Relaxed structures from a DFT study of Ti at the coincidence interface of Rh(111) with Al-terminated α-Al2O3(0001)

They can include metastable forms and reference structures, such as a clean host or a free molecule. Learned potentials proposed many of the starting structures, and made any amorphous part.

A periodic cell (Rh107Ti), relaxed in r2SCAN:
108
Lattice="11.4019 0 0 0 11.4019 0 0 0 11.4019" pbc="T T T"
Rh 3.809 0.001 0.001
Ti 7.602 -0.001 0
Rh 11.393 -0.001 0
Rh 1.9 1.899 0
Rh 5.709 1.892 -0.001
Rh 9.493 1.891 0
Rh 0.017 3.818 0
Rh 3.782 3.818 0
Rh 7.601 3.791 0.001
Rh 1.9 5.7 0
Rh 5.702 5.7 0
Rh 9.499 5.701 0
Rh 0.017 7.583 0.001
Rh 3.782 7.583 0
Rh 7.6 7.611 0
Rh 1.9 9.502 0
Rh 5.708 9.511 0
Rh 9.492 9.51 0.001
Rh 1.899 0 1.899
Rh 5.709 0 1.892
Rh 9.493 0 1.892
Rh 3.803 1.9 1.9
Rh 7.601 1.892 1.892
Rh 11.399 1.9 1.9
Rh 1.9 3.799 1.905
Rh 5.701 3.797 1.9
Rh 9.501 3.797 1.9
Rh 3.802 5.7 1.905
Rh 7.601 5.701 1.899
Rh 11.4 5.701 1.905
Rh 1.9 7.602 1.905
Rh 5.701 7.604 1.9
Rh 9.501 7.604 1.901
Rh 3.803 9.501 1.9
Rh 7.601 9.509 1.892
Rh 11.399 9.502 1.9
Rh 0.017 0 3.818
Rh 3.783 0 3.818
Rh 7.6 0 3.791
Rh 1.9 1.905 3.8
Rh 5.701 1.9 3.798
Rh 9.5 1.899 3.798
Rh 3.803 3.798 3.799
Rh 7.6 3.818 3.818
Rh 11.399 3.798 3.799
Rh 1.899 5.701 3.803
Rh 5.696 5.701 3.799
Rh 9.505 5.701 3.8
Rh 3.803 7.603 3.798
Rh 7.601 7.583 3.819
Rh 11.399 7.603 3.799
Rh 1.9 9.497 3.8
Rh 5.701 9.501 3.798
Rh 9.501 9.502 3.798
Rh 1.9 0 5.701
Rh 5.701 -0.001 5.701
Rh 9.5 0 5.701
Rh 3.801 1.904 5.701
Rh 7.601 1.899 5.701
Rh 11.4 1.905 5.701
Rh 1.899 3.802 5.701
Rh 5.696 3.799 5.701
Rh 9.505 3.799 5.701
Rh 0.001 5.7 5.701
Rh 3.798 5.701 5.701
Rh 7.601 5.701 5.701
Rh 1.9 7.599 5.701
Rh 5.696 7.602 5.701
Rh 9.505 7.603 5.701
Rh 3.801 9.497 5.701
Rh 7.6 9.502 5.701
Rh 11.4 9.497 5.701
Rh 0.017 0 7.584
Rh 3.783 -0.001 7.584
Rh 7.601 0 7.61
Rh 1.9 1.905 7.603
Rh 5.701 1.899 7.604
Rh 9.5 1.9 7.604
Rh 3.802 3.798 7.603
Rh 7.6 3.819 7.584
Rh 11.399 3.798 7.604
Rh 1.9 5.701 7.599
Rh 5.696 5.701 7.602
Rh 9.505 5.7 7.603
Rh 3.803 7.603 7.604
Rh 7.601 7.583 7.583
Rh 11.399 7.603 7.603
Rh 1.899 9.497 7.603
Rh 5.701 9.502 7.604
Rh 9.501 9.502 7.604
Rh 1.9 0 9.503
Rh 5.708 0 9.51
Rh 9.493 0 9.51
Rh 3.803 1.899 9.502
Rh 7.6 1.893 9.51
Rh 11.399 1.9 9.502
Rh 1.9 3.799 9.497
Rh 5.7 3.797 9.502
Rh 9.501 3.798 9.502
Rh 3.801 5.701 9.497
Rh 7.6 5.701 9.503
Rh 11.399 5.701 9.497
Rh 1.9 7.602 9.497
Rh 5.701 7.604 9.502
Rh 9.501 7.604 9.502
Rh 3.803 9.502 9.502
Rh 7.601 9.51 9.51
Rh 11.398 9.502 9.502

A periodic cell (Rh108Ti), relaxed in r2SCAN:
109
Lattice="11.4019 0 0 0 11.4019 0 0 0 11.4019" pbc="T T T"
Rh 0.018 0.035 0.034
Rh 0.018 3.766 0.034
Ti 1.582 1.904 1.903
Rh 3.991 1.9 1.899
Rh 7.609 1.901 1.899
Rh 10.794 1.901 1.897
Rh 5.72 3.825 1.9
Rh 9.423 3.935 1.898
Rh 1.961 4.148 1.899
Rh 7.577 5.725 1.899
Rh 11.372 5.736 1.9
Rh 3.886 5.755 1.898
Rh 1.91 7.602 1.898
Rh 5.716 7.602 1.898
Rh 9.496 7.602 1.899
Rh 3.885 9.448 1.898
Rh 7.577 9.478 1.899
Rh 11.372 9.469 1.9
Rh 1.962 11.059 1.898
Rh 9.422 11.269 1.899
Rh 5.721 11.378 1.898
Rh 0.018 0.036 3.763
Rh 5.72 1.901 3.822
Rh 0.017 3.765 3.765
Rh 3.806 3.81 3.807
Rh 7.595 3.813 3.811
Rh 5.714 5.712 3.815
Rh 9.499 5.713 3.813
Rh 3.816 7.601 3.813
Rh 7.606 7.601 3.801
Rh 11.397 7.602 3.81
Rh 5.714 9.491 3.815
Rh 9.5 9.49 3.812
Rh 3.807 11.395 3.808
Rh 7.594 11.39 3.811
Rh 9.424 1.9 3.933
Rh 1.905 5.743 3.857
Rh 1.906 9.461 3.856
Rh 1.961 1.901 4.146
Rh 7.578 1.901 5.723
Rh 11.371 1.901 5.734
Rh 5.714 3.816 5.71
Rh 9.499 3.815 5.712
Rh 1.906 3.859 5.741
Rh 3.815 5.713 5.711
Rh 7.608 5.707 5.705
Rh 11.394 5.707 5.706
Rh 1.902 7.601 5.712
Rh 5.712 7.601 5.708
Rh 9.505 7.602 5.699
Rh 3.815 9.49 5.711
Rh 7.609 9.496 5.704
Rh 11.395 9.496 5.705
Rh 1.906 11.344 5.74
Rh 5.714 11.388 5.711
Rh 9.5 11.389 5.712
Rh 3.887 1.901 5.753
Rh 1.911 1.901 7.599
Rh 5.716 1.901 7.6
Rh 9.496 1.9 7.6
Rh 3.816 3.815 7.6
Rh 7.606 3.805 7.6
Rh 11.398 3.811 7.6
Rh 1.902 5.714 7.6
Rh 5.711 5.711 7.6
Rh 9.506 5.701 7.6
Rh 0.001 7.602 7.6
Rh 3.802 7.601 7.6
Rh 7.616 7.602 7.6
Rh 1.902 9.49 7.6
Rh 5.712 9.492 7.599
Rh 9.505 9.503 7.599
Rh 3.815 11.388 7.6
Rh 7.606 11.399 7.6
Rh 11.398 11.392 7.6
Rh 3.886 1.9 9.447
Rh 7.577 1.901 9.475
Rh 11.372 1.902 9.466
Rh 5.714 3.816 9.489
Rh 9.499 3.813 9.488
Rh 1.906 3.858 9.459
Rh 3.815 5.713 9.489
Rh 7.609 5.708 9.495
Rh 11.396 5.707 9.494
Rh 1.903 7.602 9.487
Rh 5.712 7.601 9.491
Rh 9.505 7.603 9.501
Rh 3.816 9.491 9.488
Rh 7.609 9.497 9.495
Rh 11.396 9.496 9.494
Rh 1.905 11.346 9.459
Rh 5.715 11.387 9.489
Rh 9.5 11.389 9.488
Rh 1.96 1.9 11.057
Rh 9.422 1.901 11.266
Rh 1.906 5.743 11.343
Rh 1.906 9.461 11.344
Rh 5.72 1.901 11.377
Rh 3.806 3.809 11.392
Rh 7.594 3.813 11.388
Rh 5.715 5.712 11.384
Rh 9.5 5.714 11.387
Rh 3.815 7.602 11.387
Rh 7.606 7.602 11.398
Rh 11.397 7.602 11.389
Rh 5.714 9.491 11.384
Rh 9.5 9.49 11.387
Rh 3.808 11.395 11.391
Rh 7.594 11.39 11.388

A periodic cell (Al32O48Rh83Ti), relaxed in r2SCAN with the first 28 atoms held:
164
Lattice="8.0621 4.6547 0 -8.0621 4.6547 0 0 0 24.9" pbc="T T T"
O 1.308 0.843 20.363
O 2.65 3.04 20.363
O 0.077 3.103 20.363
O -2.723 3.17 20.363
O 5.339 3.17 20.363
O -3.954 5.43 20.363
O -1.381 5.367 20.363
O 4.108 5.43 20.363
O 6.681 5.367 20.363
O 1.308 5.498 20.363
O 2.65 7.694 20.363
O 0.077 7.758 20.363
Al -1.342 2.329 20.955
Al -5.374 4.656 20.955
Al 2.689 4.656 20.955
Al -1.342 6.983 20.955
Rh 0.012 1.549 23.277
Rh 2.687 1.564 23.277
Rh -4.019 3.876 23.277
Rh -1.344 3.892 23.277
Rh 1.336 3.872 23.277
Rh 4.043 3.876 23.277
Rh 6.718 3.892 23.277
Rh -2.695 6.2 23.277
Rh 0.012 6.203 23.277
Rh 2.687 6.219 23.277
Rh 5.367 6.2 23.277
Rh 1.336 8.527 23.277
Rh -1.344 0.788 0.544
Rh -5.374 3.116 0.538
Rh -2.677 3.096 0.538
Rh -0.01 3.097 0.542
Rh 2.687 3.115 0.542
Rh -6.708 5.425 0.542
Rh -4.041 5.425 0.543
Rh -1.343 5.443 0.539
Rh 1.353 5.424 0.543
Rh 4.019 5.425 0.537
Rh -2.677 7.751 0.539
Rh -0.011 7.752 0.538
Rh 0 0.001 2.708
Rh -4.031 2.327 2.709
Rh -1.344 2.326 2.726
Rh 1.344 2.328 2.716
Rh 4.031 2.327 2.708
Rh -5.373 4.655 2.726
Rh -2.685 4.654 2.711
Rh 0.001 4.655 2.708
Rh 2.687 4.656 2.726
Rh 5.372 4.653 2.711
Rh -1.344 6.982 2.729
Rh 1.343 6.985 2.711
Rh -2.683 1.556 4.922
Rh 0.003 1.553 4.926
Rh 2.684 1.553 4.925
Rh -4.037 3.881 4.921
Rh -1.355 3.885 4.901
Rh 1.344 3.876 4.926
Rh 4.042 3.885 4.902
Rh -2.692 6.21 4.922
Rh -0.001 6.2 4.922
Rh 2.688 6.2 4.921
Rh -1.339 8.535 4.921
Rh 1.343 8.521 4.902
Rh -1.339 0.78 7.128
Rh 1.344 0.781 7.127
Rh -5.374 3.103 7.124
Rh -2.687 3.102 7.124
Rh 0.005 3.101 7.127
Rh 2.683 3.1 7.126
Rh 5.374 3.102 7.126
Rh -4.037 5.433 7.128
Rh -1.343 5.431 7.125
Rh 1.345 5.425 7.129
Rh 4.03 5.431 7.123
Rh -0.001 7.759 7.125
Rh 0.007 0.017 9.318
Rh -4.032 2.327 9.32
Rh -1.319 2.328 9.298
Ti 1.343 2.326 9.347
Rh 4.011 2.324 9.318
Rh 0.011 4.639 9.318
Rh 2.674 4.633 9.298
Rh -5.388 4.676 9.297
Rh -2.687 4.653 9.287
Rh 5.372 4.654 9.287
Rh -1.345 6.982 9.3
Rh 1.343 6.983 9.287
Rh -0.013 1.622 11.463
Rh -6.648 3.845 11.48
Rh -1.41 3.832 11.48
Rh 6.636 3.835 11.482
Rh 1.41 3.852 11.463
Rh -4.024 3.953 11.477
Rh 4.022 3.957 11.48
Rh -5.432 6.16 11.462
Rh -2.612 6.158 11.482
Rh 2.616 6.176 11.477
Rh 5.434 6.16 11.477
Rh 0.001 6.296 11.481
Al 0.002 0.002 13.427
Al -4.031 2.328 13.427
Al 4.03 2.328 13.426
Al 0.001 4.653 13.426
O 2.57 1.529 13.827
O 0.039 1.666 13.826
O -1.461 3.849 13.816
O 1.423 3.788 13.827
O 6.601 3.85 13.813
O -3.998 3.997 13.815
O 4.064 3.997 13.816
O -2.603 6.119 13.814
O 5.461 6.119 13.814
O 2.569 6.176 13.814
O 0.034 6.323 13.813
O 1.43 8.447 13.816
Al -1.341 2.327 14.793
Al -5.374 4.658 14.794
Al 2.686 4.654 14.794
Al -1.343 6.982 14.791
Al 1.344 2.328 15.056
Al -2.687 4.654 15.051
Al 5.375 4.656 15.051
Al 1.345 6.983 15.051
O -1.338 0.872 15.981
O -2.606 3.049 15.978
O -0.088 3.059 15.986
O -5.367 3.201 15.978
O 2.694 3.203 15.986
O -6.635 5.376 15.985
O -4.116 5.387 15.981
O 1.425 5.379 15.981
O 3.944 5.388 15.978
O -1.337 5.528 15.978
O -2.605 7.704 15.978
O -0.087 7.715 15.977
Al 0.001 0 16.917
Al -4.03 2.328 16.916
Al 4.032 2.328 16.917
Al 0.001 4.656 16.917
Al -1.342 2.329 17.396
Al -5.374 4.656 17.396
Al 2.688 4.655 17.396
Al -1.343 6.983 17.395
O 0.02 1.445 18.188
O 2.772 1.623 18.188
O -4.011 3.773 18.186
O 4.053 3.773 18.187
O 1.242 3.917 18.188
O 6.802 3.95 18.186
O -1.26 3.951 18.187
O 0.02 6.101 18.186
O -2.788 6.244 18.186
O 5.274 6.244 18.186
O 2.772 6.277 18.187
O 1.242 8.57 18.187
Al 1.345 2.329 19.243
Al -2.686 4.655 19.243
Al 5.376 4.656 19.243
Al 1.345 6.983 19.243
Al 0.001 0.001 19.494
Al -4.03 2.328 19.494
Al 4.032 2.328 19.495
Al 0.001 4.656 19.495

A periodic cell (Al32O48Rh83Ti), relaxed in r2SCAN with the first 28 atoms held:
164
Lattice="8.0621 4.6547 0 -8.0621 4.6547 0 0 0 24.9" pbc="T T T"
O 1.308 0.843 20.363
O 2.65 3.04 20.363
O 0.077 3.103 20.363
O -2.723 3.17 20.363
O 5.339 3.17 20.363
O -3.954 5.43 20.363
O -1.381 5.367 20.363
O 4.108 5.43 20.363
O 6.681 5.367 20.363
O 1.308 5.498 20.363
O 2.65 7.694 20.363
O 0.077 7.758 20.363
Al -1.342 2.329 20.955
Al -5.374 4.656 20.955
Al 2.689 4.656 20.955
Al -1.342 6.983 20.955
Rh 0.012 1.549 23.277
Rh 2.687 1.564 23.277
Rh -4.019 3.876 23.277
Rh -1.344 3.892 23.277
Rh 1.336 3.872 23.277
Rh 4.043 3.876 23.277
Rh 6.718 3.892 23.277
Rh -2.695 6.2 23.277
Rh 0.012 6.203 23.277
Rh 2.687 6.219 23.277
Rh 5.367 6.2 23.277
Rh 1.336 8.527 23.277
Rh -1.341 0.788 0.542
Rh -5.373 3.115 0.543
Rh -2.678 3.095 0.538
Rh -0.012 3.1 0.543
Rh 2.689 3.116 0.539
Rh -6.71 5.422 0.542
Rh -4.043 5.427 0.538
Rh -1.342 5.444 0.539
Rh 1.353 5.422 0.539
Rh 4.019 5.427 0.539
Rh -2.679 7.75 0.544
Rh -0.012 7.755 0.541
Rh 0 0.001 2.717
Rh -4.029 2.327 2.713
Rh -1.343 2.329 2.726
Rh 1.343 2.329 2.705
Rh 4.029 2.327 2.713
Rh -5.374 4.654 2.726
Rh -2.688 4.656 2.707
Rh 0 4.658 2.713
Rh 2.688 4.656 2.73
Rh 5.374 4.655 2.705
Rh -1.345 6.983 2.726
Rh 1.344 6.983 2.705
Rh -2.698 1.558 4.904
Rh 0 1.55 4.924
Rh 2.697 1.558 4.903
Rh -6.72 3.881 4.925
Rh -4.035 3.884 4.921
Rh -1.346 3.874 4.921
Rh 1.345 3.874 4.922
Rh 4.035 3.884 4.922
Rh 6.719 3.881 4.924
Rh -2.682 6.208 4.922
Rh 0 6.194 4.903
Rh 2.68 6.208 4.922
Rh -1.336 0.773 7.126
Rh 1.337 0.772 7.126
Rh -5.378 3.107 7.127
Rh -2.687 3.102 7.127
Rh -0.001 3.099 7.127
Rh 2.687 3.104 7.127
Rh 5.38 3.106 7.127
Rh -4.034 5.431 7.126
Rh -1.342 5.433 7.126
Rh 1.344 5.431 7.127
Rh 4.031 5.431 7.126
Rh -0.001 7.768 7.125
Rh -4.03 2.327 9.319
Rh -1.333 2.309 9.298
Rh 1.331 2.31 9.285
Rh 4.029 2.327 9.319
Rh -5.398 4.654 9.299
Rh -2.688 4.655 9.287
Rh -0.001 4.657 9.319
Rh 2.687 4.655 9.301
Rh 5.395 4.654 9.286
Rh -1.334 7.003 9.298
Rh 1.333 7.001 9.285
Ti -0.002 0 9.379
Rh 2.608 1.508 11.484
Rh -0.001 1.648 11.476
Rh -1.421 3.844 11.476
Rh 1.417 3.841 11.478
Rh 6.633 3.831 11.476
Rh -4.025 3.961 11.476
Rh 4.026 3.962 11.478
Rh -2.622 6.159 11.476
Rh 2.615 6.16 11.478
Rh 5.449 6.162 11.484
Rh -0.001 6.294 11.484
Rh 1.425 8.485 11.475
Al 0.001 0.001 13.427
Al -4.032 2.329 13.421
Al 4.032 2.328 13.421
Al 0 4.654 13.421
O 2.571 1.523 13.815
O 0.035 1.664 13.826
O -1.461 3.849 13.815
O 1.427 3.791 13.816
O 6.605 3.854 13.825
O -3.999 3.997 13.815
O 4.066 3.996 13.815
O -2.602 6.121 13.816
O 5.459 6.12 13.815
O 2.57 6.179 13.815
O 0.033 6.323 13.814
O 1.423 8.448 13.826
Al -1.343 2.328 14.794
Al -5.375 4.655 14.794
Al 2.688 4.655 14.791
Al -1.343 6.983 14.794
Al 1.343 2.328 15.053
Al -2.687 4.656 15.05
Al 5.376 4.655 15.053
Al 1.344 6.984 15.053
O -1.339 0.875 15.983
O -2.606 3.051 15.978
O -0.087 3.061 15.981
O -5.368 3.201 15.981
O 2.694 3.201 15.979
O -6.635 5.379 15.984
O -4.117 5.388 15.978
O 1.426 5.377 15.978
O 3.944 5.388 15.978
O -1.337 5.528 15.978
O -2.606 7.705 15.98
O -0.087 7.713 15.983
Al 0.001 0.001 16.917
Al -4.03 2.329 16.916
Al 4.032 2.328 16.916
Al 0 4.656 16.916
Al -1.343 2.328 17.396
Al -5.374 4.656 17.396
Al 2.688 4.656 17.395
Al -1.342 6.983 17.396
O 0.02 1.446 18.187
O 2.772 1.623 18.187
O -4.011 3.773 18.186
O 4.051 3.773 18.186
O 1.243 3.917 18.186
O -1.26 3.95 18.187
O 6.802 3.95 18.188
O 0.02 6.1 18.187
O -2.788 6.244 18.186
O 5.273 6.244 18.187
O 2.771 6.277 18.186
O 1.242 8.571 18.188
Al 1.345 2.329 19.243
Al -2.686 4.656 19.243
Al 5.376 4.656 19.243
Al 1.345 6.983 19.243
Al 0.001 0.001 19.495
Al -4.03 2.328 19.494
Al 4.032 2.328 19.494
Al 0.001 4.656 19.494

A periodic cell (Al32O48Rh83Ti), relaxed in r2SCAN with the first 28 atoms held:
164
Lattice="8.0621 4.6547 0 -8.0621 4.6547 0 0 0 24.9" pbc="T T T"
O 1.308 0.843 20.363
O 2.65 3.04 20.363
O 0.077 3.103 20.363
O -2.723 3.17 20.363
O 5.339 3.17 20.363
O -3.954 5.43 20.363
O -1.381 5.367 20.363
O 4.108 5.43 20.363
O 6.681 5.367 20.363
O 1.308 5.498 20.363
O 2.65 7.694 20.363
O 0.077 7.758 20.363
Al -1.342 2.329 20.955
Al -5.374 4.656 20.955
Al 2.689 4.656 20.955
Al -1.342 6.983 20.955
Rh 0.012 1.549 23.277
Rh 2.687 1.564 23.277
Rh -4.019 3.876 23.277
Rh -1.344 3.892 23.277
Rh 1.336 3.872 23.277
Rh 4.043 3.876 23.277
Rh 6.718 3.892 23.277
Rh -2.695 6.2 23.277
Rh 0.012 6.203 23.277
Rh 2.687 6.219 23.277
Rh 5.367 6.2 23.277
Rh 1.336 8.527 23.277
Rh -1.343 0.79 0.542
Rh -5.374 3.116 0.538
Rh -2.677 3.095 0.542
Rh -0.013 3.098 0.541
Rh 2.688 3.116 0.538
Rh -6.708 5.422 0.543
Rh -4.043 5.425 0.537
Rh -1.343 5.444 0.543
Rh 1.354 5.422 0.538
Rh 4.018 5.425 0.543
Rh -2.677 7.75 0.538
Rh -0.012 7.753 0.538
Rh 0 0.001 2.708
Rh -4.031 2.327 2.708
Rh -1.344 2.328 2.735
Rh 1.344 2.327 2.705
Rh 4.031 2.327 2.709
Rh -5.373 4.654 2.731
Rh -2.687 4.656 2.705
Rh -0.001 4.655 2.708
Rh 2.686 4.654 2.731
Rh 5.374 4.655 2.705
Rh -1.344 6.984 2.731
Rh 1.343 6.982 2.706
Rh -2.686 1.553 4.925
Rh -0.002 1.553 4.924
Rh 2.682 1.556 4.92
Rh -4.041 3.884 4.903
Rh -1.345 3.877 4.924
Rh 1.353 3.885 4.904
Rh 4.037 3.881 4.921
Rh -2.689 6.2 4.921
Rh 0.002 6.201 4.92
Rh 2.69 6.21 4.92
Rh -1.344 8.522 4.903
Rh 1.338 8.535 4.921
Rh -1.343 0.782 7.125
Rh 1.341 0.778 7.128
Rh -5.374 3.104 7.124
Rh -2.682 3.099 7.125
Rh -0.007 3.101 7.124
Rh 2.688 3.104 7.124
Rh -4.033 5.431 7.124
Rh -1.344 5.427 7.128
Rh 1.344 5.429 7.125
Rh 4.034 5.433 7.128
Rh -2.687 7.756 7.124
Rh -0.002 7.758 7.124
Rh -0.009 0.018 9.318
Rh -4.012 2.325 9.318
Rh 1.318 2.326 9.285
Rh 4.03 2.327 9.321
Rh -2.675 4.633 9.284
Rh -0.013 4.639 9.318
Rh -5.374 4.654 9.3
Rh 2.685 4.653 9.3
Rh 5.387 4.676 9.285
Rh -1.345 6.984 9.3
Rh 1.343 6.981 9.286
Ti -1.345 2.327 9.352
Rh 0.014 1.619 11.459
Rh 1.403 3.829 11.48
Rh 6.643 3.849 11.48
Rh -1.412 3.858 11.459
Rh -4.021 3.956 11.48
Rh 4.024 3.953 11.477
Rh -5.439 6.163 11.477
Rh -2.622 6.173 11.477
Rh 2.607 6.16 11.481
Rh 5.423 6.158 11.459
Rh -0.001 6.296 11.481
Rh 1.42 8.487 11.481
Al 0 0.004 13.426
Al -4.028 2.327 13.427
Al 4.031 2.328 13.427
Al -0.002 4.653 13.427
O 2.568 1.522 13.814
O 0.03 1.668 13.829
O -1.458 3.847 13.828
O 1.428 3.791 13.815
O 6.6 3.851 13.815
O -3.997 3.996 13.815
O 4.065 3.998 13.814
O -2.602 6.119 13.814
O 5.461 6.123 13.828
O 2.57 6.177 13.813
O 0.033 6.323 13.813
O 1.428 8.447 13.813
Al -1.343 2.328 14.801
Al -5.374 4.655 14.792
Al 2.687 4.655 14.792
Al -1.344 6.983 14.792
Al 1.344 6.983 15.05
Al 1.341 2.327 15.052
Al -2.684 4.654 15.052
Al 5.375 4.659 15.052
O -1.339 0.873 15.987
O -2.605 3.052 15.987
O -0.085 3.059 15.987
O -5.368 3.2 15.977
O 2.694 3.2 15.978
O -6.635 5.376 15.981
O -4.117 5.388 15.978
O 1.425 5.378 15.977
O 3.942 5.387 15.981
O -1.337 5.531 15.981
O -2.606 7.705 15.978
O -0.086 7.716 15.977
Al 0.001 0 16.917
Al -4.031 2.328 16.917
Al 4.032 2.328 16.916
Al 0.001 4.656 16.917
Al -1.343 2.328 17.399
Al -5.374 4.656 17.395
Al 2.689 4.656 17.395
Al -1.343 6.982 17.395
O 0.021 1.445 18.189
O 2.771 1.623 18.186
O -4.012 3.773 18.187
O 4.052 3.773 18.186
O 1.243 3.917 18.187
O 6.803 3.949 18.187
O -1.26 3.951 18.189
O 0.021 6.101 18.186
O -2.789 6.244 18.186
O 5.273 6.244 18.189
O 2.771 6.277 18.186
O 1.242 8.571 18.186
Al 1.345 2.329 19.243
Al -2.687 4.656 19.243
Al 5.376 4.655 19.243
Al 1.345 6.983 19.243
Al 0.001 0.001 19.495
Al -4.03 2.328 19.495
Al 4.032 2.328 19.494
Al 0.001 4.656 19.495

A periodic cell (Al32O48Rh83Ti), relaxed in r2SCAN with the first 28 atoms held:
164
Lattice="8.0621 4.6547 0 -8.0621 4.6547 0 0 0 24.9" pbc="T T T"
O 1.308 0.843 20.363
O 2.65 3.04 20.363
O 0.077 3.103 20.363
O -2.723 3.17 20.363
O 5.339 3.17 20.363
O -3.954 5.43 20.363
O -1.381 5.367 20.363
O 4.108 5.43 20.363
O 6.681 5.367 20.363
O 1.308 5.498 20.363
O 2.65 7.694 20.363
O 0.077 7.758 20.363
Al -1.342 2.329 20.955
Al -5.374 4.656 20.955
Al 2.689 4.656 20.955
Al -1.342 6.983 20.955
Rh 0.012 1.549 23.277
Rh 2.687 1.564 23.277
Rh -4.019 3.876 23.277
Rh -1.344 3.892 23.277
Rh 1.336 3.872 23.277
Rh 4.043 3.876 23.277
Rh 6.718 3.892 23.277
Rh -2.695 6.2 23.277
Rh 0.012 6.203 23.277
Rh 2.687 6.219 23.277
Rh 5.367 6.2 23.277
Rh 1.336 8.527 23.277
Rh -1.337 0.786 0.541
Rh -5.366 3.113 0.541
Rh -2.672 3.093 0.54
Rh -0.007 3.095 0.54
Rh 2.695 3.114 0.541
Rh -6.704 5.42 0.542
Rh -4.036 5.423 0.542
Rh -1.337 5.44 0.542
Rh 1.36 5.42 0.541
Rh 4.025 5.423 0.54
Rh -2.671 7.749 0.541
Rh -0.006 7.752 0.542
Rh -4.02 2.323 2.713
Rh -1.334 2.323 2.73
Rh 1.354 2.323 2.707
Rh -8.049 4.649 2.716
Rh 2.695 4.649 2.733
Rh -5.363 4.65 2.728
Rh -2.677 4.654 2.713
Rh 0.01 4.65 2.71
Rh 5.385 4.652 2.709
Rh -4.02 6.979 2.71
Rh -1.333 6.978 2.728
Rh 1.355 6.978 2.707
Rh -2.672 1.546 4.929
Rh 0.014 1.544 4.918
Rh -6.703 3.873 4.921
Rh -4.015 3.871 4.918
Rh -1.33 3.872 4.918
Rh 1.359 3.873 4.921
Rh 4.047 3.874 4.918
Rh -5.36 6.2 4.92
Rh -2.672 6.199 4.92
Rh 0.015 6.199 4.92
Rh 2.704 6.2 4.919
Rh -1.328 8.529 4.918
Rh -1.327 0.769 7.124
Rh -5.366 3.102 7.099
Rh -2.669 3.092 7.13
Rh 0.032 3.103 7.094
Rh 2.716 3.099 7.126
Rh -6.702 5.428 7.127
Rh -4.016 5.417 7.125
Rh -1.322 5.415 7.126
Rh 1.367 5.427 7.125
Rh 4.051 5.425 7.13
Rh -2.668 7.731 7.093
Rh 0.011 7.75 7.127
Rh -1.343 2.307 9.324
Rh 1.36 2.324 9.284
Rh -8.042 4.647 9.315
Rh -5.355 4.641 9.296
Rh -2.668 4.642 9.29
Rh 0.024 4.638 9.318
Rh 2.708 4.649 9.301
Rh 5.396 4.668 9.308
Rh -4.003 6.973 9.317
Rh -1.33 6.974 9.297
Rh 1.369 6.977 9.283
Rh -3.992 2.308 9.363
Rh 0.018 1.617 11.479
Rh -6.625 3.826 11.473
Rh -1.407 3.827 11.479
Rh 1.434 3.824 11.472
Rh -3.994 3.905 11.498
Rh 4.05 3.963 11.473
Rh -5.406 6.151 11.486
Rh -2.596 6.156 11.472
Rh 2.685 6.167 11.496
Rh 0.038 6.265 11.484
Rh -1.393 8.491 11.477
Ti 5.534 6.112 11.551
Al 4.035 2.33 13.407
Al -8.044 4.644 13.403
Al 0.011 4.662 13.408
Al -4.107 2.377 13.54
O 5.45 6.159 13.651
O 2.571 1.538 13.833
O 0.029 1.659 13.813
O 1.421 3.788 13.835
O -1.457 3.862 13.807
O 6.605 3.868 13.827
O -3.998 4.043 13.834
O 4.068 4.001 13.819
O -2.602 6.132 13.829
O 2.534 6.159 13.835
O 0.03 6.326 13.83
O 1.438 8.444 13.84
Al -1.349 2.333 14.767
Al 2.681 4.644 14.802
Al -5.384 4.678 14.811
Al -1.344 6.988 14.796
Al 1.336 2.333 15.054
Al 5.372 4.636 15.052
Al -2.686 4.675 15.054
Al 1.33 6.981 15.07
O -1.355 0.88 15.95
O -2.625 3.041 15.938
O 3.956 5.407 15.947
O -0.102 3.058 15.979
O -5.367 3.199 15.977
O 2.691 3.207 15.993
O -6.644 5.386 15.989
O -4.121 5.391 15.998
O 1.427 5.376 15.999
O -1.34 5.532 15.988
O -2.608 7.705 15.986
O -0.094 7.717 15.99
Al -0.007 0.005 16.916
Al -4.033 2.329 16.922
Al 4.029 2.332 16.925
Al -0.006 4.655 16.921
Al -1.343 2.331 17.388
Al -5.374 4.66 17.407
Al 2.675 4.652 17.405
Al -1.344 6.983 17.402
O 0.014 1.445 18.18
O 2.769 1.627 18.193
O -4.01 3.772 18.185
O 4.049 3.78 18.184
O -1.268 3.95 18.18
O 1.233 3.913 18.191
O 6.799 3.955 18.183
O 0.018 6.1 18.191
O -2.791 6.247 18.191
O 5.273 6.246 18.177
O 2.773 6.276 18.184
O 1.24 8.571 18.186
Al 1.343 2.328 19.249
Al -2.687 4.657 19.248
Al 5.375 4.657 19.246
Al 1.344 6.984 19.247
Al 0 0.001 19.496
Al -4.03 2.329 19.498
Al 4.032 2.329 19.5
Al 0 4.656 19.499
